Relaxed crystal structures

K2PtC2 (P-3m1), relaxed in HSE06:
{"group": "P-3m1", "cell": {"a": 5.175, "c": 5.21}, "sites": [["K", "2d", "1/3", "2/3", 0.2764], ["Pt", "1a", 0, 0, 0], ["C", "2c", 0, 0, 0.3791]]}

NaBC (P63/mmc), relaxed in HSE06:
{"group": "P6_3/mmc", "cell": {"a": 2.798, "c": 8.355}, "sites": [["Na", "2a", 0, 0, 0], ["B", "2c", "1/3", "2/3", 0.25], ["C", "2d", "1/3", "2/3", 0.75]]}
